Relaxed structures: amorphous Si63Ca14Zn12B11 oxide

A learned potential made each cell by melting and quenching, and DFT then relaxed it at 0 K.

A cell of the glass, with its volume free (B4Ca5O64Si24Zn5), relaxed in r2SCAN+rVV10:
102
Lattice="11.2766 0 0 0 11.2766 0 0 0 11.2766" pbc="T T T"
O 5.816 1.664 0.271
O 5.219 6.776 0.445
Si 4.747 5.23 0.595
O 2.647 7.952 0.644
Ca 10.993 4.432 0.663
Si 1.008 7.55 0.8
Si 8.552 9.038 0.847
O 7.17 9.908 1.032
O 8.279 7.463 1.101
Zn 4.059 1.104 1.21
O 8.475 1.715 1.272
O 0.423 8.917 1.427
O 9.023 5.001 1.454
O 0.724 6.199 1.527
O 4.844 10.626 1.682
O 9.517 9.664 2.003
O 4.662 4.85 2.149
O 2.976 2.189 2.177
Si 8.444 6.251 2.233
B 10.868 9.605 2.212
Si 6.285 10.417 2.366
Si 7.638 1.919 2.624
O 6.635 3.179 2.636
Ca 3.972 8.674 2.621
O 6.94 5.873 2.744
O 6.925 0.507 3.01
Si 5.996 4.613 3.046
O 0.104 10.308 3.275
B 2.927 2.339 3.506
O 9.189 6.92 3.501
O 6.15 9.309 3.498
O 8.714 2.206 3.803
O 1.94 3.052 4.08
O 2.618 8.952 4.229
O 3.912 1.68 4.322
O 5.545 4.648 4.589
Si 10.795 10.19 4.759
Si 9.101 7.459 5.032
O 9.993 8.842 5.015
O 9.845 0.185 5.071
Si 9.482 1.773 5.112
Zn 1.386 4.093 5.376
O 10.697 2.851 5.471
Ca 7.048 9.908 5.504
O 6.157 2.366 5.634
Si 4.707 1.588 5.694
O 7.715 7.859 5.699
Si 2.033 8.997 5.681
O 0.779 10.223 5.833
Si 6.316 3.991 5.854
O 7.816 4.542 5.931
O 9.759 6.286 5.958
O 5.034 0.018 6.053
O 1.35 7.629 6.153
O 8.818 1.945 6.609
O 1.17 5.29 6.665
O 3.037 9.613 6.792
Si 8.794 5.41 6.946
B 0.883 6.575 6.916
O 3.919 2.284 6.961
Si 10.151 2.838 7.083
O 5.658 9.025 7.106
Si 4.528 10.127 7.137
O 5.519 4.377 7.207
Zn 0.475 11.253 7.493
O 9.743 4.269 7.659
O 11.217 1.974 7.86
Zn 7.215 8.023 7.936
Si 4.528 3.373 8.004
O 8.01 6.214 8.074
O 0.17 6.916 8.062
O 8.04 9.825 8.289
O 3.365 4.271 8.632
O 4.341 10.891 8.572
O 1.785 0.571 8.833
O 10.522 10.823 8.953
O 5.391 2.63 9.157
Si 9.047 10.361 9.407
O 3.169 6.842 9.47
Si 2.951 10.983 9.502
Si 0.086 6.342 9.56
O 2.395 9.445 9.627
Zn 0.169 1.279 9.679
Si 2.769 5.276 9.721
O 1.178 5.096 9.782
O 6.672 7.516 9.93
O 8.367 0.423 10.195
O 10.081 5.702 10.206
O 7.806 2.957 10.312
Ca 7.974 5.677 10.371
Si 3.111 8.218 10.36
O 0.627 7.577 10.486
O 4.695 8.698 10.499
Ca 5.784 10.846 10.532
Si 6.176 2.853 10.562
O 9.132 9.268 10.647
B 5.6 7.637 10.67
O 3.52 0.269 10.85
O 10.353 2.236 10.856
Si 8.801 1.808 10.967
O 5.908 4.392 11.076
O 3.342 4.882 11.186

A cell of the glass, with its volume free (B4Ca5O61Si23Zn4), relaxed in r2SCAN+rVV10:
97
Lattice="11.0774 0 0 0 11.0774 0 0 0 11.0774" pbc="T T T"
Si 6.108 9.015 0.046
O 1.16 2.794 0.127
Si 1.213 7.433 0.113
Si 1.701 10.355 0.104
O 2.826 7.25 0.223
Si 11.007 1.75 0.519
O 0.511 0.234 0.57
O 6.2 1.934 0.606
Si 5.509 3.439 0.572
Si 2.606 2.902 0.892
O 6.779 4.526 0.957
O 9.102 4.783 1.029
O 2.688 10.067 1.401
B 7.993 4.259 1.636
O 0.61 7.166 1.588
O 6.062 8.503 1.564
O 2.677 1.567 1.839
O 10.468 2.227 1.938
O 2.484 4.208 1.865
Ca 11.056 4.477 2.063
O 4.855 3.541 2.172
Ca 3.973 7.898 2.174
O 9.313 8.25 2.191
Si 3.054 0.172 2.519
Zn 7.687 8.996 2.451
O 4.652 0.059 2.709
B 3.704 4.276 2.711
O 7.98 3.49 2.77
Si 10.691 7.786 2.758
O 4.099 5.711 2.905
O 7.359 10.77 3.011
Ca 8.86 1.527 3.39
O 0.39 8.935 3.613
Si 5.959 0.141 3.674
Zn 6.231 3.353 3.696
O 10.586 6.392 3.663
O 2.192 10.896 3.867
O 3.41 3.675 4.017
O 2.954 8.367 3.998
O 5.452 7.492 4.157
Si 4.932 5.929 4.303
Si 1.802 9.363 4.338
O 6.201 1.54 4.422
O 1.221 4.997 4.426
O 6.101 4.965 4.671
B 0.416 6.077 4.652
O 5.533 10.157 4.89
Si 2.633 4.506 5.142
Si 5.794 8.601 5.298
O 9.449 1.378 5.486
O 3.684 5.799 5.481
O 7.407 8.487 5.512
O 0.548 6.809 5.764
O 9.942 8.951 6.016
O 1.485 9.225 6.022
O 2.275 3.725 6.483
Si 0.231 8.221 6.476
Si 8.429 9.22 6.526
B 9.13 0.786 6.591
O 4.936 8.294 6.606
O 8.082 10.814 6.583
Ca 5.77 0.853 6.672
O 4.698 2.64 6.899
Zn 4.582 6.462 7.183
Zn 3.262 9.051 7.342
Si 3.374 3.165 7.569
O 3.746 10.84 7.555
O 9.629 1.012 7.875
O 0.219 7.847 8.028
O 8.267 8.602 7.999
O 6.046 5.634 8.088
O 2.668 2.025 8.502
O 3.688 4.492 8.491
O 3.278 7.48 8.53
O 9.714 5.554 8.592
Si 3.447 0.655 8.865
Si 10.614 6.738 9.062
Si 5.122 4.881 9.158
Si 9.063 0.802 9.37
O 4.943 0.956 9.447
O 7.489 1.242 9.388
Si 8.631 8.797 9.563
O 9.115 10.312 9.841
O 5.96 3.778 9.965
Ca 8.038 5.24 10.045
Si 3.87 7.346 10.021
O 9.716 7.723 10.044
O 2.559 10.953 9.971
O 0.731 6.342 10.121
O 4.759 6.031 10.296
O 7.314 8.271 10.348
Si 6.237 0.963 10.405
O 9.888 1.725 10.408
O 4.701 8.697 10.391
O 1.026 8.966 10.729
O 6.425 10.576 11.042
O 3.907 3.117 11.055

A cell of the glass, with its volume free (B4Ca6O62Si23Zn4), relaxed in r2SCAN+rVV10:
99
Lattice="11.1359 0 0 0 11.1359 0 0 0 11.1359" pbc="T T T"
O 5.729 8.062 0.212
O 9.832 2.507 0.319
O 10.305 7.538 0.299
O 3.078 8.492 0.361
O 10.985 10.095 0.507
B 7.608 10.86 0.502
Si 4.376 1.607 0.629
O 7.908 6.555 0.716
O 7.405 3.469 0.831
O 10.112 5.017 0.995
O 3.286 2.645 1.239
Si 9.459 6.466 1.177
Si 4.434 8.124 1.16
Si 10.335 3.481 1.546
O 0.765 3.204 1.68
O 5.242 1.015 1.835
O 4.264 6.645 1.787
O 7.191 10.732 1.751
Si 10.942 10.372 2.123
Si 2.234 3.224 2.3
O 4.624 9.256 2.288
O 2.552 4.793 2.542
B 6.358 0.472 2.554
O 10.665 0.714 2.57
O 9.707 9.438 2.679
Zn 7.425 3.506 2.828
O 9.513 6.834 2.76
O 1.184 9.751 2.781
O 9.435 3.231 2.856
Si 3.243 6.165 2.942
O 2.121 7.313 3.113
O 7.181 1.49 3.2
O 5.798 4.409 3.198
Zn 9.15 1.284 3.484
B 5.158 9.589 3.482
Si 9.707 8.168 3.642
O 2.306 2.445 3.719
O 5.879 10.708 3.72
Si 1.446 8.567 3.835
O 4.01 6.007 4.355
O 0.006 8.092 4.447
Si 5.039 4.752 4.547
O 4.962 8.738 4.584
O 8.58 8.304 4.796
O 7.876 3.299 4.981
Zn 6.897 1.652 5.118
O 2.329 9.044 5.12
Si 2.69 2.881 5.245
O 4.177 3.526 5.168
O 8.529 0.405 5.406
O 8.727 5.751 5.552
O 6.122 5.199 5.71
Si 3.823 8.883 5.743
Si 7.626 4.589 5.837
O 1.47 3.6 5.986
Ca 6.911 9.821 5.963
O 2.979 1.483 6.132
Si 8.557 7.305 6.144
O 4.219 10.292 6.425
B 9.272 0.712 6.54
O 5.772 1.181 6.536
Ca 0.029 5.396 6.565
O 7.131 7.659 6.739
Si 4.249 0.729 6.799
O 3.976 7.744 6.847
O 10.471 0.209 6.857
O 9.876 7.471 7.01
O 1.469 6.954 7.188
O 8.614 1.685 7.402
O 7.714 4.249 7.443
Ca 0.19 9.037 7.421
Ca 0.73 1.963 7.518
O 3.756 5.28 7.552
Si 2.965 6.633 7.657
O 10.308 3.682 7.897
Ca 5.786 6.18 7.851
Si 8.815 3.179 8.059
O 7.461 10.197 8.269
O 4.198 0.828 8.431
Ca 6.522 1.13 8.832
O 1.612 0.702 9.02
O 3.156 7.128 9.237
O 3.198 9.729 9.157
O 9.78 9.182 9.355
Si 8.115 9.257 9.382
Si 3.033 0.2 9.453
O 8.088 2.954 9.51
O 7.505 7.73 9.463
O 1 8.546 9.815
Si 2.631 8.454 9.955
O 6.047 5.726 10.133
O 5.22 2.371 10.594
Si 10.767 8.856 10.638
Si 6.81 7.005 10.757
O 7.728 0.937 10.943
O 7.895 9.746 10.919
O 3.579 0.424 10.963
Zn 5.858 4.088 10.957
Si 8.282 2.477 11.066

A cell of the glass, with its volume free (B4Ca5O62Si23Zn5), relaxed in r2SCAN+rVV10:
99
Lattice="11.1443 0 0 0 11.1443 0 0 0 11.1443" pbc="T T T"
O 4.582 1.263 -0.001
Si 3.611 6.578 0.153
O 0.108 9.694 0.195
Zn 1.39 3.947 0.384
Si 5.918 4.751 0.63
O 6.989 5.962 0.559
Zn 7.835 10.304 0.562
O 4.368 5.248 0.735
O 9.62 11.094 0.734
O 7.72 8.354 0.896
Ca 5.187 8.946 1.113
O 11.008 4.346 1.183
B 10.474 10.119 1.252
O 6.308 10.972 1.318
O 3.239 7.554 1.441
Si 4.905 0.594 1.486
Si 7.876 6.909 1.587
O 6.278 3.811 1.861
O 9.348 6.286 1.916
O 3.812 10.645 1.904
O 0.791 6.736 1.991
Si 10.795 5.579 2.186
O 10.407 9.606 2.498
Si 2.256 6.991 2.621
O 4.936 1.735 2.653
O 7.015 6.834 2.967
Si 5.621 3.109 3.159
O 2.928 5.662 3.18
O 5.492 8.946 3.414
O 11.086 5.013 3.701
O 2.066 8.149 3.773
O 4.54 3.974 3.942
Si 6.747 8.122 3.95
O 8.172 8.94 3.925
Si 9.721 9.36 3.942
Ca 3.641 10.011 4.053
O 6.878 2.803 4.154
B 3.548 4.965 4.315
O 10.636 8.204 4.636
O 9.875 10.728 4.796
O 2.442 4.21 4.96
Si 0.946 4.846 4.975
Si 1.017 7.921 5.071
O 4.166 5.99 5.241
O 6.421 7.535 5.422
Si 7.167 3.49 5.586
O 6.602 4.967 5.63
O 1.156 6.37 5.564
O 3.549 0.005 6.016
O 8.714 3.632 5.983
O 0.17 3.867 5.995
Si 5.645 6.204 5.953
O 1.67 8.811 6.202
Si 9.478 11.069 6.318
O 8.337 1.054 6.411
Ca 3.852 2.144 6.622
O 6.326 2.582 6.695
Si 9.994 3.976 6.891
O 10.813 0.536 7.024
O 8.866 9.742 7.021
Ca 3.244 7.189 7.163
B 3.321 10.446 7.165
O 6.195 0.008 7.344
Si 7.111 1.32 7.449
O 9.915 5.488 7.47
O 5.341 6.411 7.508
O 4.344 9.363 7.467
O 3.532 3.888 8.025
O 1.431 2.253 8.072
O 10.09 2.878 8.105
Zn 1.064 9.305 8.073
O 2.387 10.644 8.092
Si 11.1 1.575 8.235
Si 5.652 9.941 8.268
O 6.899 8.948 8.539
Si 8.691 9.155 8.54
Si 2.136 3.568 8.737
O 1.176 4.866 8.68
O 1.685 7.508 8.685
O 8.769 7.519 8.681
O 4.49 1.449 8.811
O 7.529 1.71 8.933
Si 9.49 6.093 8.913
O 10.492 9.451 8.895
Ca 6.521 6.769 9.329
Zn 7.767 3.419 9.484
O 8.332 5.159 9.493
Si 1.138 6.282 9.505
O 10.849 0.827 9.649
Zn 4.48 3.15 9.721
O 5.177 10.501 9.762
B 4.719 0.665 9.882
O 10.726 6.352 9.938
O 8.609 10.208 9.858
Si 10.279 10.522 10.209
O 2.498 3.215 10.305
O 6.03 4.025 10.329
O 4.603 7.419 10.398
O 2.161 6.005 10.774

A cell of the glass, with its volume free (B4Ca5O61Si23Zn4), relaxed in r2SCAN+rVV10:
97
Lattice="11.2643 0 0 0 11.2643 0 0 0 11.2643" pbc="T T T"
O 9.841 9.716 0.101
O 4.049 2.659 0.535
Si 1.668 8.723 0.546
Ca 9.213 7.535 0.688
O 7.392 0.121 0.922
Ca 9.725 0.422 0.905
O 7.104 3.089 0.855
O 7.199 6.52 0.909
O 5.218 10.055 0.935
O 10.875 6.12 1.001
O 11.228 3.446 1.059
O 3.072 9.228 1.169
B 4.377 8.981 1.272
O 4.89 7.81 1.713
O 2.045 1.401 1.792
Si 10.642 4.803 1.803
O 0.702 8.641 1.821
Si 6.612 10.347 1.82
O 9.036 4.514 1.942
Si 6.464 7.401 1.949
Si 3.312 2.43 1.959
O 7.26 8.876 2.103
Si 7.89 3.469 2.239
O 0.216 0.31 2.786
B 1.581 0.571 2.781
O 8.529 2.047 2.783
O 2.849 3.762 2.762
O 4.34 1.656 2.964
O 9.677 7.951 2.994
Si 11.22 8.237 3.204
O 6.094 10.877 3.242
O 6.878 4.11 3.344
O 11.2 4.704 3.327
O 6.538 6.832 3.509
B 10.783 10.799 3.728
O 2.392 0.108 3.796
O 0.765 7.115 4.065
O 9.52 11.251 4.057
Si 7.081 5.475 4.204
O 11.246 9.616 4.154
Si 3.63 1.056 4.323
Si 8.74 1.434 4.291
Si 2.921 3.849 4.4
Si 0.492 5.591 4.539
O 8.639 5.711 4.568
Ca 8.244 8.411 4.685
Si 6.254 11.084 4.849
O 4.343 4.418 4.851
O 7.279 1.124 4.97
O 2.855 2.323 5.022
O 1.833 4.828 5.022
O 4.739 0.397 5.3
O 9.441 2.465 5.265
O 6.813 9.814 5.564
O 6.434 5.389 5.69
O 10.831 5.52 5.879
Si 9.22 5.747 6.12
Si 5.185 4.51 6.218
Zn 7.735 2.933 6.495
O 8.811 7.218 6.638
O 5.782 3.054 6.672
O 8.771 4.521 7.053
Ca 10.464 3.014 7.181
O 4.367 5.149 7.438
Zn 4.999 1.732 7.782
O 8.576 1.77 7.81
O 1.341 3.179 8.014
Zn 7.855 7.266 8.302
O 6.199 0.404 8.437
O 1.849 11.068 8.393
O 1.781 8.438 8.587
O 6.388 6.275 8.746
Si 7.694 0.926 8.826
O 1.425 5.853 8.771
O 10.762 9.816 8.824
Si 4.928 5.748 8.881
Zn 1.6 1.493 9.066
Si 1.105 9.844 9.092
Si 1.213 4.316 9.157
O 3.818 6.848 9.324
O 3.857 1.993 9.35
Si 2.229 7.124 9.404
O 8.537 11.017 9.523
O 8.673 8.29 9.614
O 10.938 4.087 9.719
Si 9.458 9.674 9.803
O 4.831 4.456 9.919
O 7.122 1.994 10.04
Si 3.773 3.324 10.308
O 2.268 3.919 10.351
O 0.193 1.557 10.45
Ca 5.417 0.588 10.733
O 1.298 9.875 10.734
Si 10.764 2.932 10.869
O 9.17 2.536 11.041
O 1.865 7.346 10.977
B 7.799 2.595 11.06

A cell of the glass, with its volume free (B4Ca5O62Si23Zn5), relaxed in r2SCAN+rVV10:
99
Lattice="11.1161 0 0 0 11.1161 0 0 0 11.1161" pbc="T T T"
O 3.973 4.997 0.208
O 9.745 7.256 0.324
Ca 6.319 4.576 0.364
O 1.285 5.791 0.401
O 6.121 0.788 0.478
O 3.234 7.537 0.57
O 2.845 10.13 0.608
B 1.723 10.871 0.634
O 6.941 6.939 0.739
O 7.794 9.12 0.687
Ca 8.377 0.328 0.801
Ca 9.819 5.026 0.998
O 5.127 9.093 1.028
Si 0.76 2.099 1.359
Si 6.474 8.38 1.438
Si 3.533 8.884 1.388
Zn 3.42 3.591 1.471
O 1.497 0.671 1.625
O 5.212 2.981 1.779
Si 5.771 1.485 1.889
O 10.315 1.88 1.88
O 8.029 4.129 1.944
O 1.475 3.347 2.076
Zn 1.362 5.377 2.488
O 7.28 1.669 2.573
O 3.344 5.324 2.773
O 4.92 0.524 2.885
O 3.07 8.789 2.888
O 10.713 5.955 3.045
O 6.47 8.278 3.026
Si 7.759 3.152 3.173
O 9.467 11.107 3.412
Si 10.061 1.524 3.482
O 10.265 8.556 3.655
O 9.082 2.67 4.021
O 8.368 6.781 4.023
Si 10.007 6.971 4.071
O 2.888 1.357 4.281
O 0.314 1.606 4.279
O 6.745 3.745 4.275
Si 4.367 0.692 4.4
Si 3.485 5.395 4.36
Si 7.273 7.92 4.379
Si 9.534 9.797 4.411
O 1.862 5.198 4.734
Zn 2.929 9.108 4.689
O 8.037 9.303 4.808
O 3.995 6.826 4.958
O 4.348 4.239 5.108
Si 1.613 1.578 5.229
O 5.302 1.74 5.232
O 4.317 10.42 5.21
Si 5.661 3.317 5.384
O 6.232 7.509 5.531
O 10.353 6.918 5.668
O 10.316 10.272 5.725
B 4.882 7.43 5.866
O 1.541 8.941 6.005
O 1.77 2.931 6.082
Si 1.371 4.478 6.107
O 1.455 0.387 6.282
O 10.943 4.614 6.507
Si 0.599 10.15 6.524
O 6.275 3.516 6.866
Si 10.284 6.028 7.042
O 4.397 8.032 6.95
O 2.311 5.33 7.143
Ca 5.363 10.102 7.224
O 8.766 5.783 7.555
Ca 2.24 7.675 7.768
O 7.42 10.633 7.819
O 0.187 10.058 8.101
O 0.046 6.649 8.223
O 4.238 4.078 8.296
Si 5.849 3.974 8.364
O 4.434 0.58 8.602
Si 2.874 4.818 8.578
B 3.118 0.326 8.702
O 6.428 5.478 8.665
O 2.678 10.122 8.714
O 2.113 1.265 8.849
B 8.144 10.969 8.785
Si 7.972 5.928 8.964
O 1.786 3.831 9.201
O 2.914 6.21 9.413
O 7.958 7.535 9.444
Si 1.167 9.863 9.394
O 6.223 3.058 9.622
O 8.822 0.177 9.797
O 1.278 8.351 9.807
Si 1.985 2.423 9.971
Zn 5.048 1.605 10.164
Zn 0.089 6.944 10.169
O 8.484 5.119 10.253
O 0.82 10.78 10.701
O 3.277 2.27 10.922
O 0.62 2.375 10.881
Si 8.257 7.66 11.038
Si 2.853 6.118 11.087
